Relaxed crystal structures

ZrGe2 (Cmcm), relaxed in r2SCAN:
{"group": "Cmcm", "cell": {"a": 3.815, "b": 15.235, "c": 3.77}, "sites": [["Zr", "4c", 0, 0.1062, 0.25], ["Ge", "4c", 0, 0.7496, 0.25], ["Ge", "4c", 0, 0.4425, 0.25]]}

Sc2ZrGe5Se (Pmmn), relaxed in r2SCAN:
{"group": "Pmmn", "origin": 2, "cell": {"a": 3.754, "b": 3.785, "c": 23.737}, "sites": [["Ge", "2b", 0.25, 0.75, 0.0024], ["Sc", "2a", 0.25, 0.25, 0.0942], ["Ge", "2a", 0.75, 0.75, 0.1265], ["Ge", "2b", 0.25, 0.75, 0.1958], ["Sc", "2b", 0.75, 0.25, 0.2315], ["Ge", "2a", 0.25, 0.25, 0.3256], ["Ge", "2a", 0.75, 0.75, 0.3251], ["Zr", "2b", 0.25, 0.75, 0.4184], ["Se", "2b", 0.75, 0.25, 0.4577]]}

Sc2ZrGe5Te (Pmmn), relaxed in r2SCAN:
{"group": "Pmmn", "origin": 2, "cell": {"a": 3.774, "b": 3.807, "c": 25.227}, "sites": [["Ge", "2b", 0.25, 0.75, 0.0017], ["Sc", "2a", 0.25, 0.25, 0.0882], ["Ge", "2a", 0.75, 0.75, 0.1177], ["Ge", "2b", 0.25, 0.75, 0.1832], ["Sc", "2b", 0.75, 0.25, 0.2157], ["Ge", "2a", 0.25, 0.25, 0.3042], ["Ge", "2a", 0.75, 0.75, 0.3036], ["Zr", "2b", 0.25, 0.75, 0.3902], ["Te", "2b", 0.75, 0.25, 0.4406]]}

Zr2BeGe3Se (P4/nmm), relaxed in r2SCAN:
{"group": "P4/nmm", "origin": 2, "cell": {"a": 3.734, "c": 17.335}, "sites": [["Be", "2a", 0.75, 0.25, 0], ["Ge", "2c", 0.25, 0.25, 0.0832], ["Zr", "2c", 0.75, 0.75, 0.1337], ["Ge", "4f", 0.75, 0.25, 0.2603], ["Zr", "2c", 0.25, 0.25, 0.386], ["Se", "2c", 0.75, 0.75, 0.4415]]}

Hf2BeGe3Se (P4/nmm), relaxed in r2SCAN:
{"group": "P4/nmm", "origin": 2, "cell": {"a": 3.711, "c": 17.144}, "sites": [["Be", "2a", 0.75, 0.25, 0], ["Ge", "2c", 0.25, 0.25, 0.0852], ["Hf", "2c", 0.75, 0.75, 0.1347], ["Ge", "4f", 0.75, 0.25, 0.2606], ["Hf", "2c", 0.25, 0.25, 0.3854], ["Se", "2c", 0.75, 0.75, 0.4422]]}

Zr2BeGe2SiSe (P4/nmm), relaxed in r2SCAN:
{"group": "P4/nmm", "origin": 2, "cell": {"a": 3.716, "c": 17.199}, "sites": [["Be", "2a", 0.75, 0.25, 0], ["Si", "2c", 0.25, 0.25, 0.0809], ["Zr", "2c", 0.75, 0.75, 0.1287], ["Ge", "4f", 0.75, 0.25, 0.257], ["Zr", "2c", 0.25, 0.25, 0.3839], ["Se", "2c", 0.75, 0.75, 0.4405]]}

Zr4Be2Ge6TeS (P4mm), relaxed in r2SCAN:
{"group": "P4mm", "cell": {"a": 3.712, "c": 18.038}, "sites": [["Be", "2c", 0.5, 0, 0], ["Ge", "1a", 0, 0, 0.0804], ["Zr", "1b", 0.5, 0.5, 0.1297], ["Ge", "2c", 0.5, 0, 0.2519], ["Zr", "1a", 0, 0, 0.3742], ["S", "1b", 0.5, 0.5, 0.4195], ["Te", "1a", 0, 0, 0.5556], ["Zr", "1b", 0.5, 0.5, 0.6297], ["Ge", "2c", 0.5, 0, 0.7487], ["Zr", "1a", 0, 0, 0.8708], ["Ge", "1b", 0.5, 0.5, 0.9192]]}

HfZrBeGe3Se (P4/nmm), relaxed in r2SCAN:
{"group": "P4/nmm", "origin": 2, "cell": {"a": 3.723, "c": 17.223}, "sites": [["Be", "2a", 0.75, 0.25, 0], ["Ge", "2c", 0.25, 0.25, 0.0844], ["Hf", "2c", 0.75, 0.75, 0.133], ["Ge", "4f", 0.75, 0.25, 0.2584], ["Zr", "2c", 0.25, 0.25, 0.3847], ["Se", "2c", 0.75, 0.75, 0.441]]}

HfZrBeGe3Se (Cmcm), relaxed in r2SCAN:
{"group": "Cmcm", "cell": {"a": 3.732, "b": 35.333, "c": 3.729}, "sites": [["Ge", "4c", 0.5, 0.0263, 0.75], ["Hf", "4c", 0, 0.0687, 0.25], ["Be", "4c", 0.5, 0.0872, 0.75], ["Ge", "4c", 0.5, 0.1312, 0.25], ["Ge", "4c", 0, 0.1311, 0.75], ["Zr", "4c", 0.5, 0.1928, 0.75], ["Se", "4c", 0, 0.2207, 0.25]]}
